Relaxed structures from a DFT study of the aqueous cleavage of the Si-O bond of Si(OH)2F-OSi(OH)3 (a cluster model of SiO2) by OH⁻; no further explicit waters

They can include metastable forms and fragments. Learned potentials proposed many of the starting structures.

The reactants' complex (1 F, 6 H, 7 O and 2 Si atoms, charge -1, singlet), relaxed in B3LYP-D4 in a continuum of water:
16
pbc="F F F"
O -1.543 2.101 -1.554
Si -0.81 1.209 -0.391
O -1.884 1.068 0.842
O 0.568 1.964 0.033
O -0.538 -0.303 -0.906
Si 0.119 -1.771 -0.582
O 1.27 -1.807 0.48
O -1.194 -2.729 -0.279
F 0.648 -2.249 -2.054
O 2.274 0.416 1.346
H -1.012 2.411 -2.303
H -2.147 1.871 1.315
H 1.238 1.438 0.563
H 2.128 0.448 2.304
H -1.02 -3.583 0.143
H 1.902 -0.483 1.043

An intermediate (1 F, 6 H, 7 O and 2 Si atoms, charge -1, singlet), relaxed in B3LYP-D4 in a continuum of water:
16
pbc="F F F"
O -1.753 1.432 -1.697
Si -0.318 1.421 -0.891
O 0.888 0.875 -1.872
O -0.147 3.028 -0.588
O -0.325 0.539 0.451
Si 0.124 -1.084 0.931
O -1.293 -1.701 0.26
O 1.52 -1.002 -0.032
F 0.59 -2.692 1.424
O 0.184 -0.641 2.552
H -2.112 0.576 -1.976
H 1.355 0.127 -1.428
H 0.655 3.313 -0.126
H -1.366 -2.66 0.363
H 2.033 -1.823 -0.042
H -0.035 0.294 2.67
